Relaxed crystal structures

Ba3Ho2O6 (I4/mmm), relaxed in r2SCAN:
{"group": "I4/mmm", "cell": {"a": 4.355, "c": 21.447}, "sites": [["Ba", "2a", 0, 0, 0], ["Ba", "4e", 0, 0, 0.1824], ["Ho", "4e", 0, 0, 0.3985], ["O", "4e", 0, 0, 0.3007], ["O", "8g", 0, 0.5, 0.083]]}
